Relaxed structures from a DFT study of an adatom of O on free-standing monolayer MoS2 (2H) under 2% biaxial tension

They can include metastable forms and reference structures, such as a clean host or a free molecule. Learned potentials proposed many of the starting structures, and made any amorphous part.

A slab (Mo36OS72, charge +2), relaxed in r2SCAN+rVV10:
109
Lattice="19.4144 0 0 -9.7072 16.8134 0 0 0 19" pbc="T T F"
S 3.256 1.87 7.79
S 6.486 1.865 7.778
S 9.718 1.865 7.791
S 12.961 1.865 7.839
S 14.565 4.648 7.829
S -1.625 4.677 7.833
S 1.628 4.7 7.776
S 4.867 4.674 7.768
S 8.102 4.667 7.771
S 11.336 4.663 7.793
S -3.238 7.47 7.807
S -0.003 7.48 7.794
S 3.237 7.487 7.771
S 6.478 7.469 7.772
S 9.717 7.463 7.78
S 12.952 7.462 7.796
S -4.859 10.278 7.806
S -1.622 10.28 7.8
S 1.619 10.287 7.797
S 4.85 10.271 7.797
S 8.091 10.263 7.803
S 11.336 10.261 7.799
S -6.497 13.092 7.836
S -3.244 13.081 7.804
S 0.001 13.083 7.807
S 3.236 13.09 7.836
S 9.71 13.055 7.834
S -4.853 15.879 7.806
S -1.615 15.878 7.793
S 1.63 15.884 7.825
S 0.012 1.887 7.854
S 6.44 13.057 7.858
S -8.099 15.898 7.856
S 4.906 15.898 7.944
S 16.198 1.811 7.953
S 8.087 15.849 8.073
Mo 6.478 0.004 9.328
Mo 9.698 0.004 9.337
Mo 4.877 2.811 9.313
Mo 8.095 2.806 9.317
Mo 11.319 2.805 9.344
Mo 1.662 2.855 9.33
Mo 0.016 5.619 9.34
Mo 3.253 5.624 9.307
Mo 6.482 5.602 9.306
Mo 9.711 5.598 9.318
Mo 12.94 5.604 9.342
Mo -4.853 8.406 9.34
Mo -1.618 8.413 9.337
Mo 1.622 8.411 9.324
Mo 4.855 8.394 9.317
Mo 8.094 8.385 9.321
Mo 11.331 8.391 9.329
Mo -3.239 11.211 9.34
Mo -0.002 11.21 9.338
Mo 3.231 11.202 9.349
Mo 9.723 11.168 9.349
Mo 12.94 11.204 9.349
Mo -4.853 14.016 9.35
Mo -1.623 14.016 9.338
Mo 3.259 0.015 9.356
Mo 12.912 0.013 9.398
Mo 0.103 0.081 9.44
Mo 14.547 2.81 9.406
Mo -1.61 2.855 9.398
Mo -3.24 5.612 9.362
Mo 6.46 11.161 9.359
Mo 8.083 13.846 9.434
Mo 1.605 14.011 9.362
Mo 4.815 13.991 9.416
Mo 11.306 14.011 9.396
Mo 6.43 16.789 9.615
S 4.871 4.681 10.844
S 3.28 1.904 10.87
S 6.485 1.88 10.858
S 9.691 1.876 10.871
S 12.896 1.895 10.924
S 0.106 2.019 10.908
S -1.608 4.722 10.906
S 1.662 4.719 10.865
S 8.09 4.671 10.852
S 11.312 4.677 10.872
S 14.544 4.701 10.906
S -3.235 7.49 10.885
S 0.01 7.488 10.87
S 3.244 7.473 10.856
S 6.474 7.453 10.853
S 9.708 7.454 10.86
S 12.941 7.47 10.875
S 4.837 10.225 10.879
S 8.097 10.218 10.877
S 11.339 10.237 10.882
S -4.852 10.273 10.88
S -1.62 10.278 10.876
S 1.611 10.265 10.875
S 3.187 13.046 10.919
S 9.747 12.98 10.935
S -6.46 13.069 10.896
S -3.235 13.079 10.881
S -0.019 13.072 10.884
S -8.035 15.893 10.924
S -4.827 15.889 10.882
S -1.625 15.885 10.874
S 1.567 15.881 10.903
O 8.361 16.69 10.886
S 16.138 1.953 10.999
S 6.392 12.948 10.961
S 4.692 15.869 11.002
S 7.625 15.302 11.232

A slab (Mo36OS72, charge +2), relaxed in r2SCAN+rVV10:
109
Lattice="19.4144 0 0 -9.7072 16.8134 0 0 0 19" pbc="T T F"
S 3.253 1.878 7.732
S 6.491 1.875 7.703
S 9.726 1.875 7.71
S 1.62 4.686 7.728
S 4.87 4.683 7.703
S 8.111 4.683 7.708
S 11.346 4.678 7.733
S -0.012 7.463 7.732
S 3.234 7.479 7.705
S 6.488 7.485 7.71
S 9.724 7.486 7.733
S -1.633 10.266 7.731
S 1.604 10.268 7.713
S 4.845 10.27 7.714
S -3.249 13.07 7.732
S -0.012 13.067 7.713
S 3.225 13.07 7.731
S -4.838 15.872 7.728
S -1.613 15.873 7.705
S 1.609 15.874 7.713
S 0.022 1.848 7.831
S 16.197 1.841 7.819
S 12.967 1.874 7.752
S -1.616 4.634 7.788
S 14.577 4.66 7.767
S -3.239 7.459 7.753
S 12.95 7.476 7.752
S -4.866 10.277 7.753
S 8.107 10.292 7.752
S 11.325 10.293 7.767
S -6.501 13.095 7.787
S 6.454 13.071 7.771
S 9.693 13.106 7.82
S -8.094 15.908 7.831
S 4.84 15.866 7.77
S 8.133 15.904 8.047
Mo 6.495 0.006 9.241
Mo 9.703 0.001 9.24
Mo 4.885 2.82 9.24
Mo 8.105 2.81 9.236
Mo 3.253 5.62 9.242
Mo 6.487 5.613 9.236
Mo 1.615 8.404 9.249
Mo 4.853 8.401 9.24
Mo -1.621 14.009 9.249
Mo 3.301 0.016 9.285
Mo 1.664 2.849 9.285
Mo 11.329 2.806 9.261
Mo 14.569 2.803 9.314
Mo -3.232 5.602 9.301
Mo 0.01 5.611 9.28
Mo 9.718 5.61 9.256
Mo 12.95 5.606 9.283
Mo -4.85 8.408 9.285
Mo -1.619 8.404 9.272
Mo 8.096 8.408 9.262
Mo 11.33 8.411 9.283
Mo -6.471 11.212 9.301
Mo -3.238 11.208 9.272
Mo -0.009 11.203 9.252
Mo 3.219 11.193 9.251
Mo 6.445 11.179 9.272
Mo 9.713 11.215 9.314
Mo -4.842 14.016 9.28
Mo 1.596 14.003 9.25
Mo 4.817 13.989 9.291
Mo 3.197 16.805 9.271
Mo -1.596 2.793 9.359
Mo 8.023 13.923 9.382
Mo -8.085 14.034 9.359
Mo 6.362 16.8 9.381
Mo 0.129 0.073 9.468
S 3.302 1.906 10.802
S 6.498 1.881 10.772
S 9.704 1.869 10.778
S 12.918 1.866 10.811
S -1.602 4.695 10.842
S 1.661 4.719 10.804
S 4.878 4.686 10.772
S 8.096 4.673 10.775
S 11.32 4.67 10.799
S 14.556 4.679 10.832
S -3.229 7.481 10.819
S 0.01 7.483 10.801
S 3.243 7.477 10.778
S 6.471 7.468 10.778
S 9.705 7.467 10.799
S 12.945 7.473 10.816
S 4.824 10.242 10.789
S -4.843 10.275 10.819
S -1.615 10.276 10.798
S 1.607 10.266 10.785
S 8.075 10.253 10.812
S 11.331 10.266 10.833
S 3.189 13.05 10.796
S -6.441 13.077 10.841
S -3.221 13.079 10.8
S -0.013 13.071 10.784
S -4.789 15.892 10.803
S -1.61 15.882 10.777
S 1.575 15.869 10.789
S 16.167 1.868 10.88
S 0.112 2.004 10.88
S 6.379 12.97 10.854
S 9.703 13.067 10.88
S -7.914 15.907 10.879
S 4.715 15.852 10.854
S 7.586 15.588 11.134
O 8.937 16.363 11.297

A slab (Mo36OS72, charge +2), relaxed in r2SCAN+rVV10:
109
Lattice="19.4144 0 0 -9.7072 16.8134 0 0 0 19" pbc="T T F"
S 0.006 1.896 7.285
S 3.239 1.87 7.308
S 6.473 1.868 7.314
S 9.706 1.868 7.314
S 12.94 1.87 7.309
S 16.173 1.896 7.285
S -1.618 4.679 7.311
S 1.62 4.678 7.31
S 4.854 4.671 7.314
S 8.089 4.67 7.315
S 11.325 4.671 7.314
S 14.558 4.678 7.31
S -3.236 7.475 7.317
S 0 7.475 7.317
S 3.235 7.473 7.316
S 6.471 7.471 7.314
S 9.708 7.471 7.314
S 12.944 7.473 7.316
S -4.851 10.273 7.317
S -1.618 10.274 7.319
S 1.616 10.273 7.317
S 4.848 10.268 7.31
S 8.09 10.271 7.309
S 11.331 10.268 7.31
S -6.464 13.072 7.31
S -3.233 13.075 7.317
S -0.002 13.075 7.317
S 3.229 13.072 7.31
S 6.451 13.058 7.285
S 9.728 13.058 7.285
S -8.062 15.87 7.284
S -4.845 15.877 7.31
S -1.618 15.878 7.316
S 1.61 15.877 7.31
S 4.827 15.87 7.285
S 8.09 15.879 7.313
Mo 0.039 0.022 8.801
Mo 6.472 0 8.847
Mo 9.707 0 8.847
Mo 16.142 0.022 8.802
Mo -1.618 2.801 8.832
Mo 1.617 2.807 8.836
Mo 4.855 2.802 8.844
Mo 8.089 2.802 8.846
Mo 11.324 2.802 8.844
Mo 14.562 2.807 8.837
Mo -3.237 5.605 8.846
Mo 0.001 5.605 8.846
Mo 3.236 5.604 8.847
Mo 6.471 5.604 8.847
Mo 9.707 5.604 8.847
Mo 12.943 5.604 8.847
Mo 4.854 8.406 8.847
Mo 8.089 8.405 8.844
Mo 11.325 8.406 8.847
Mo -6.471 11.207 8.846
Mo 3.235 11.207 8.846
Mo 6.467 11.207 8.837
Mo 9.713 11.207 8.837
Mo -8.089 14.011 8.832
Mo -4.852 14.011 8.846
Mo -1.618 14.01 8.85
Mo 1.616 14.011 8.846
Mo 4.854 14.011 8.832
Mo 8.09 13.968 8.802
Mo -6.468 16.809 8.836
Mo 3.232 16.809 8.837
Mo -4.853 8.406 8.85
Mo -1.618 8.406 8.851
Mo 1.618 8.406 8.85
Mo -3.236 11.208 8.851
Mo 0 11.209 8.85
S 8.092 15.881 10.249
S 0.001 1.86 10.363
S 3.233 1.866 10.37
S 6.47 1.868 10.378
S 9.708 1.868 10.378
S 12.946 1.866 10.37
S 16.179 1.86 10.364
S -1.618 4.662 10.373
S 1.617 4.668 10.377
S 4.854 4.669 10.378
S 8.089 4.67 10.379
S 11.325 4.669 10.379
S 14.561 4.668 10.378
S -3.236 7.47 10.382
S 0 7.47 10.382
S 3.237 7.472 10.38
S 6.472 7.473 10.378
S 9.706 7.473 10.379
S 12.942 7.472 10.381
S -4.855 10.275 10.382
S -1.618 10.274 10.383
S 1.62 10.275 10.382
S 4.855 10.276 10.377
S 8.089 10.278 10.37
S 11.324 10.276 10.378
S -6.478 13.081 10.373
S -3.237 13.078 10.382
S 0.002 13.078 10.381
S 3.243 13.081 10.373
S 6.479 13.081 10.364
S 9.701 13.081 10.363
S -8.096 15.883 10.363
S -4.856 15.88 10.377
S -1.618 15.88 10.38
S 1.62 15.879 10.377
S 4.861 15.883 10.363
O 8.095 15.883 11.716

A slab (Mo36OS72), relaxed in r2SCAN+rVV10:
109
Lattice="19.4144 0 0 -9.7072 16.8134 0 0 0 19" pbc="T T F"
S 0.005 1.893 7.279
S 3.239 1.869 7.298
S 6.473 1.868 7.301
S 9.706 1.868 7.301
S 12.941 1.869 7.298
S 16.175 1.893 7.279
S -1.618 4.678 7.3
S 1.62 4.677 7.299
S 4.855 4.671 7.301
S 8.09 4.67 7.302
S 11.325 4.671 7.301
S 14.559 4.677 7.3
S -3.235 7.475 7.304
S 0 7.475 7.304
S 3.235 7.473 7.303
S 6.471 7.471 7.301
S 9.708 7.471 7.301
S 12.944 7.473 7.304
S -4.851 10.273 7.304
S -1.618 10.274 7.305
S 1.616 10.273 7.304
S 4.849 10.269 7.299
S 8.09 10.272 7.298
S 11.331 10.269 7.299
S -6.464 13.073 7.3
S -3.233 13.075 7.304
S -0.002 13.075 7.303
S 3.229 13.073 7.3
S 6.453 13.061 7.279
S 9.727 13.06 7.279
S -8.065 15.87 7.279
S -4.846 15.877 7.299
S -1.618 15.878 7.303
S 1.611 15.877 7.299
S 4.83 15.87 7.279
S 8.09 15.879 7.303
Mo 0.036 0.02 8.803
Mo 6.473 0 8.838
Mo 9.706 0 8.838
Mo 16.144 0.02 8.803
Mo -1.618 2.803 8.828
Mo 1.616 2.807 8.83
Mo 4.855 2.802 8.836
Mo 8.09 2.802 8.838
Mo 11.324 2.802 8.836
Mo 14.563 2.807 8.831
Mo -3.237 5.606 8.838
Mo 0.001 5.606 8.838
Mo 3.237 5.605 8.838
Mo 6.472 5.604 8.838
Mo 9.707 5.604 8.838
Mo 12.942 5.605 8.839
Mo -4.853 8.406 8.841
Mo -1.618 8.406 8.842
Mo 1.618 8.407 8.841
Mo 4.854 8.405 8.838
Mo 8.09 8.405 8.836
Mo 11.326 8.405 8.838
Mo -6.47 11.206 8.838
Mo -3.235 11.208 8.841
Mo 0 11.208 8.841
Mo 3.235 11.206 8.838
Mo 6.466 11.208 8.83
Mo 9.713 11.207 8.83
Mo -8.088 14.01 8.828
Mo -4.851 14.011 8.838
Mo -1.618 14.01 8.84
Mo 1.616 14.011 8.838
Mo 4.853 14.01 8.828
Mo 8.09 13.971 8.803
Mo -6.467 16.809 8.83
Mo 3.232 16.808 8.83
S 8.091 15.879 10.249
S 0.002 1.864 10.363
S 3.235 1.867 10.367
S 6.471 1.868 10.374
S 9.708 1.868 10.374
S 12.945 1.867 10.367
S 16.178 1.864 10.363
S -1.617 4.666 10.371
S 1.618 4.67 10.373
S 4.854 4.669 10.374
S 8.09 4.67 10.374
S 11.325 4.669 10.374
S 14.561 4.67 10.373
S -3.236 7.472 10.377
S 0 7.472 10.377
S 3.237 7.472 10.376
S 6.473 7.472 10.374
S 9.706 7.472 10.374
S 12.943 7.472 10.376
S -4.854 10.275 10.377
S -1.618 10.274 10.378
S 1.619 10.275 10.377
S 4.854 10.274 10.373
S 8.09 10.276 10.367
S 11.325 10.274 10.373
S -6.474 13.078 10.37
S -3.236 13.077 10.377
S 0.001 13.077 10.377
S 3.239 13.078 10.37
S 6.476 13.078 10.363
S 9.704 13.078 10.363
S -8.092 15.882 10.363
S -4.853 15.879 10.373
S -1.618 15.88 10.375
S 1.618 15.879 10.373
S 4.857 15.882 10.363
O 8.092 15.88 11.721

A slab (Mo36OS72), relaxed in r2SCAN+rVV10:
109
Lattice="19.4144 0 0 -9.7072 16.8134 0 0 0 19" pbc="T T F"
S 3.251 1.875 7.73
S 6.49 1.873 7.701
S 9.726 1.874 7.707
S 12.967 1.874 7.747
S 1.619 4.683 7.726
S 4.869 4.681 7.701
S 8.111 4.681 7.706
S 11.346 4.677 7.729
S -3.24 7.457 7.749
S -0.012 7.46 7.729
S 3.233 7.476 7.703
S 6.488 7.483 7.708
S 9.725 7.484 7.729
S 12.95 7.474 7.747
S -4.867 10.276 7.749
S -1.633 10.264 7.727
S 1.604 10.266 7.709
S 4.846 10.268 7.709
S 8.108 10.29 7.747
S -3.25 13.069 7.728
S -0.012 13.066 7.709
S 3.227 13.07 7.725
S -4.84 15.871 7.725
S -1.614 15.872 7.702
S 1.611 15.872 7.708
S 0.02 1.844 7.827
S 16.197 1.839 7.815
S -1.617 4.631 7.784
S 14.577 4.659 7.763
S 11.325 10.291 7.763
S -6.503 13.094 7.783
S 6.455 13.071 7.761
S 9.693 13.105 7.815
S -8.098 15.906 7.827
S 4.843 15.865 7.761
S 8.135 15.903 8.029
Mo 6.494 0.004 9.242
Mo 9.704 -0.001 9.239
Mo 4.883 2.818 9.243
Mo 8.105 2.808 9.238
Mo 3.252 5.619 9.243
Mo 6.486 5.612 9.238
Mo 1.615 8.403 9.249
Mo 4.853 8.401 9.24
Mo 3.219 11.192 9.249
Mo -1.621 14.007 9.248
Mo 1.597 14.002 9.248
Mo 3.299 0.013 9.286
Mo 1.661 2.846 9.287
Mo 11.329 2.805 9.261
Mo 14.568 2.803 9.312
Mo -3.232 5.601 9.301
Mo 0.009 5.609 9.281
Mo 9.719 5.609 9.257
Mo 12.95 5.604 9.283
Mo -4.851 8.406 9.285
Mo -1.619 8.402 9.271
Mo 8.096 8.406 9.262
Mo 11.33 8.41 9.283
Mo -6.47 11.21 9.3
Mo -3.238 11.206 9.271
Mo -0.009 11.201 9.251
Mo 6.446 11.179 9.269
Mo 9.713 11.212 9.312
Mo -4.843 14.013 9.28
Mo 4.819 13.989 9.289
Mo 3.199 16.803 9.268
Mo -1.599 2.792 9.36
Mo 8.023 13.921 9.379
Mo -8.086 14.03 9.36
Mo 6.363 16.798 9.379
Mo 0.129 0.071 9.472
S 3.3 1.903 10.805
S 6.498 1.878 10.776
S 9.705 1.867 10.781
S 12.919 1.864 10.813
S -1.604 4.695 10.848
S 1.659 4.717 10.808
S 4.877 4.685 10.776
S 8.096 4.672 10.779
S 11.321 4.669 10.803
S 14.557 4.678 10.836
S -3.23 7.479 10.823
S 0.009 7.482 10.804
S 3.243 7.477 10.781
S 6.471 7.469 10.782
S 9.706 7.467 10.803
S 12.945 7.472 10.819
S 4.825 10.243 10.79
S -4.843 10.273 10.822
S -1.615 10.274 10.801
S 1.607 10.265 10.787
S 8.076 10.254 10.813
S 11.332 10.265 10.836
S 3.191 13.049 10.797
S -6.441 13.073 10.847
S -3.221 13.077 10.804
S -0.012 13.069 10.786
S -4.79 15.888 10.807
S -1.609 15.88 10.78
S 1.578 15.868 10.789
S 16.166 1.867 10.885
S 0.108 2.005 10.884
S 6.38 12.969 10.855
S 9.702 13.065 10.885
S -7.914 15.902 10.884
S 4.717 15.851 10.854
S 7.578 15.582 11.13
O 8.929 16.358 11.299

A slab (Mo36OS72, charge +1, net moment 1 μB), relaxed in r2SCAN+rVV10:
109
Lattice="19.4144 0 0 -9.7072 16.8134 0 0 0 19" pbc="T T F"
S 3.252 1.877 7.732
S 6.49 1.874 7.703
S 9.724 1.874 7.71
S 1.619 4.686 7.728
S 4.868 4.682 7.703
S 8.11 4.681 7.708
S 11.344 4.677 7.732
S -0.014 7.462 7.731
S 3.232 7.478 7.705
S 6.486 7.483 7.71
S 9.723 7.485 7.732
S -1.634 10.265 7.73
S 1.602 10.267 7.713
S 4.843 10.268 7.713
S -3.251 13.069 7.731
S -0.014 13.066 7.713
S 3.223 13.069 7.73
S -4.839 15.871 7.728
S -1.615 15.872 7.705
S 1.608 15.872 7.713
S 0.021 1.847 7.83
S 16.195 1.839 7.818
S 12.965 1.874 7.751
S -1.618 4.633 7.787
S 14.575 4.66 7.766
S -3.241 7.459 7.752
S 12.948 7.475 7.751
S -4.868 10.276 7.752
S 8.106 10.29 7.751
S 11.323 10.291 7.766
S -6.503 13.094 7.787
S 6.452 13.07 7.767
S 9.691 13.104 7.818
S -8.097 15.907 7.83
S 4.839 15.865 7.767
S 8.132 15.903 8.04
Mo 6.493 0.005 9.243
Mo 9.701 0 9.242
Mo 4.883 2.819 9.243
Mo 8.104 2.809 9.239
Mo 3.252 5.62 9.243
Mo 6.485 5.612 9.239
Mo 4.851 8.401 9.242
Mo 3.299 0.014 9.286
Mo 1.662 2.848 9.286
Mo 11.328 2.806 9.263
Mo 14.567 2.803 9.314
Mo -3.234 5.602 9.302
Mo 0.009 5.61 9.281
Mo 9.717 5.609 9.258
Mo 12.948 5.605 9.285
Mo -4.852 8.407 9.286
Mo -1.621 8.403 9.273
Mo 1.613 8.404 9.25
Mo 8.094 8.406 9.263
Mo 11.329 8.41 9.285
Mo -6.472 11.211 9.302
Mo -3.24 11.207 9.273
Mo -0.011 11.202 9.253
Mo 3.217 11.192 9.252
Mo 6.443 11.178 9.272
Mo 9.711 11.213 9.314
Mo -4.844 14.015 9.281
Mo -1.622 14.008 9.25
Mo 1.594 14.002 9.252
Mo 4.816 13.988 9.291
Mo 3.196 16.803 9.272
Mo -1.598 2.793 9.36
Mo 8.021 13.921 9.381
Mo -8.087 14.032 9.36
Mo 6.36 16.799 9.381
Mo 0.128 0.073 9.47
S 3.3 1.904 10.804
S 6.497 1.879 10.775
S 9.703 1.868 10.781
S 12.917 1.865 10.814
S -1.604 4.696 10.845
S 1.659 4.718 10.806
S 4.876 4.686 10.775
S 8.094 4.673 10.779
S 11.319 4.669 10.803
S 14.555 4.678 10.836
S -3.231 7.48 10.822
S 0.008 7.482 10.804
S 3.241 7.477 10.781
S 6.47 7.468 10.782
S 9.704 7.467 10.803
S 12.943 7.472 10.819
S 4.823 10.241 10.791
S -4.845 10.274 10.822
S -1.617 10.275 10.801
S 1.605 10.265 10.788
S 8.074 10.253 10.814
S 11.33 10.265 10.836
S 3.188 13.049 10.799
S -6.442 13.075 10.845
S -3.223 13.078 10.804
S -0.015 13.07 10.788
S -4.791 15.89 10.806
S -1.611 15.881 10.781
S 1.574 15.868 10.791
S 16.166 1.867 10.883
S 0.109 2.005 10.882
S 6.377 12.968 10.856
S 9.7 13.065 10.883
S -7.915 15.905 10.882
S 4.713 15.851 10.855
S 7.579 15.584 11.132
O 8.93 16.362 11.297

A slab (Mo36OS72, charge +1, net moment 1 μB), relaxed in r2SCAN+rVV10:
109
Lattice="19.4144 0 0 -9.7072 16.8134 0 0 0 19" pbc="T T F"
S 0.011 1.862 7.741
S 3.236 1.851 7.727
S 6.47 1.853 7.71
S 9.71 1.853 7.711
S 12.944 1.851 7.728
S 16.169 1.859 7.744
S 8.09 4.647 7.682
S -1.618 4.683 7.686
S 1.621 4.677 7.683
S 4.853 4.652 7.683
S 11.327 4.652 7.684
S 14.559 4.675 7.684
S -3.235 7.489 7.679
S -0.001 7.49 7.678
S 3.229 7.472 7.672
S 6.467 7.45 7.667
S 9.713 7.45 7.667
S 12.951 7.471 7.672
S -4.854 10.296 7.697
S -1.618 10.3 7.698
S 1.619 10.296 7.697
S 4.838 10.263 7.685
S 8.09 10.25 7.68
S 11.343 10.262 7.685
S -6.491 13.105 7.748
S -3.243 13.099 7.724
S 0.008 13.099 7.724
S 3.255 13.104 7.748
S 6.457 13.059 7.74
S 9.722 13.059 7.739
S -4.875 15.887 7.744
S -1.618 15.884 7.728
S 1.64 15.887 7.744
S -8.137 15.912 7.797
S 4.904 15.912 7.8
S 8.09 15.846 7.932
Mo -1.617 2.841 9.249
Mo 4.857 2.803 9.244
Mo 8.09 2.796 9.238
Mo 11.322 2.803 9.245
Mo -3.238 5.624 9.218
Mo 0.003 5.625 9.217
Mo 3.239 5.61 9.214
Mo 6.472 5.591 9.212
Mo 9.708 5.591 9.213
Mo 12.94 5.609 9.215
Mo -4.854 8.414 9.218
Mo -1.618 8.421 9.22
Mo 1.619 8.414 9.218
Mo 4.849 8.387 9.209
Mo 8.09 8.374 9.205
Mo 11.33 8.387 9.21
Mo -3.237 11.219 9.243
Mo 0.002 11.219 9.243
Mo 3.237 11.205 9.245
Mo 6.459 11.152 9.233
Mo 9.722 11.152 9.232
Mo 12.942 11.205 9.245
Mo 3.227 0.007 9.299
Mo 6.468 0.003 9.266
Mo 9.711 0.003 9.266
Mo 12.952 0.008 9.3
Mo 1.634 2.839 9.25
Mo 14.547 2.837 9.253
Mo 8.089 13.853 9.336
Mo -4.858 14.02 9.275
Mo -1.618 14.018 9.262
Mo 1.622 14.02 9.275
Mo 4.87 14.01 9.308
Mo 11.306 14.011 9.309
Mo -0.005 0.093 9.355
Mo 16.188 0.092 9.36
S 6.471 7.452 10.745
S 9.709 7.452 10.745
S 3.247 1.901 10.801
S 6.475 1.88 10.787
S 9.704 1.879 10.787
S 12.932 1.901 10.802
S 0.036 1.997 10.813
S 16.146 1.995 10.815
S -1.617 4.717 10.765
S 1.628 4.716 10.764
S 4.857 4.682 10.76
S 8.09 4.672 10.757
S 11.323 4.682 10.761
S 14.552 4.716 10.766
S -3.236 7.488 10.755
S 0.001 7.488 10.755
S 3.235 7.471 10.751
S 12.944 7.47 10.752
S 4.842 10.225 10.766
S 8.091 10.207 10.758
S 11.337 10.225 10.765
S -4.852 10.268 10.772
S -1.618 10.276 10.771
S 1.617 10.268 10.772
S 6.416 12.935 10.826
S 9.761 12.934 10.824
S -6.465 13.062 10.808
S -3.233 13.074 10.797
S -0.003 13.074 10.797
S 3.229 13.062 10.809
S -4.847 15.886 10.817
S -1.618 15.884 10.801
S 1.611 15.886 10.818
O 8.099 16.646 10.821
S -8.107 15.9 10.852
S 4.869 15.9 10.854
S 8.072 15.121 11.333

A slab (Mo36OS72, charge +1, net moment 1 μB), relaxed in r2SCAN+rVV10:
109
Lattice="19.4144 0 0 -9.7072 16.8134 0 0 0 19" pbc="T T F"
S 0.005 1.894 7.282
S 3.239 1.869 7.303
S 6.473 1.867 7.308
S 9.706 1.867 7.308
S 12.94 1.869 7.304
S 16.174 1.894 7.282
S -1.618 4.678 7.305
S 1.62 4.677 7.305
S 4.854 4.671 7.308
S 8.089 4.67 7.309
S 11.325 4.671 7.308
S 14.559 4.677 7.305
S -3.236 7.474 7.311
S 0 7.474 7.311
S 3.235 7.473 7.31
S 6.471 7.471 7.308
S 9.708 7.471 7.308
S 12.944 7.472 7.31
S -4.851 10.273 7.31
S -1.618 10.274 7.312
S 1.616 10.273 7.31
S 4.848 10.269 7.305
S 8.089 10.271 7.304
S 11.33 10.269 7.305
S -6.465 13.072 7.305
S -3.234 13.075 7.31
S -0.002 13.075 7.31
S 3.229 13.073 7.306
S 6.452 13.059 7.283
S 9.727 13.059 7.282
S -8.064 15.87 7.281
S -4.846 15.877 7.305
S -1.618 15.878 7.31
S 1.611 15.877 7.305
S 4.829 15.87 7.283
S 8.09 15.879 7.308
Mo 0.037 0.021 8.802
Mo 6.472 0 8.843
Mo 9.707 0 8.843
Mo 16.143 0.021 8.803
Mo -1.618 2.802 8.83
Mo 1.616 2.807 8.833
Mo 4.855 2.802 8.84
Mo 8.089 2.802 8.842
Mo 11.324 2.802 8.84
Mo 14.563 2.807 8.834
Mo -3.237 5.605 8.842
Mo 0.001 5.605 8.842
Mo 3.236 5.604 8.843
Mo 6.471 5.604 8.842
Mo 9.707 5.604 8.842
Mo 12.942 5.604 8.843
Mo -4.853 8.406 8.845
Mo -1.618 8.406 8.846
Mo 1.617 8.406 8.845
Mo 4.853 8.405 8.843
Mo 8.089 8.405 8.84
Mo 11.325 8.405 8.843
Mo -6.471 11.206 8.842
Mo -3.236 11.208 8.846
Mo 0 11.208 8.846
Mo 3.235 11.206 8.842
Mo 6.466 11.207 8.834
Mo 9.713 11.207 8.834
Mo -8.089 14.01 8.83
Mo -4.852 14.011 8.842
Mo -1.618 14.01 8.845
Mo 1.616 14.011 8.842
Mo 4.854 14.01 8.83
Mo 8.09 13.969 8.803
Mo -6.468 16.809 8.833
Mo 3.232 16.809 8.834
S 8.092 15.88 10.249
S 0.001 1.861 10.363
S 3.233 1.866 10.369
S 6.47 1.868 10.376
S 9.708 1.868 10.376
S 12.945 1.866 10.369
S 16.178 1.862 10.364
S -1.618 4.664 10.372
S 1.617 4.668 10.375
S 4.854 4.669 10.376
S 8.089 4.67 10.377
S 11.325 4.669 10.376
S 14.561 4.668 10.375
S -3.236 7.471 10.379
S 0 7.471 10.379
S 3.236 7.471 10.378
S 6.472 7.472 10.376
S 9.706 7.473 10.376
S 12.942 7.472 10.378
S -4.855 10.275 10.379
S -1.618 10.274 10.38
S 1.619 10.275 10.379
S 4.855 10.275 10.375
S 8.089 10.277 10.369
S 11.324 10.275 10.375
S -6.476 13.079 10.371
S -3.237 13.077 10.379
S 0.001 13.077 10.379
S 3.241 13.079 10.372
S 6.477 13.079 10.364
S 9.702 13.079 10.363
S -8.094 15.882 10.363
S -4.855 15.879 10.375
S -1.618 15.88 10.378
S 1.619 15.879 10.375
S 4.859 15.882 10.363
O 8.095 15.884 11.719
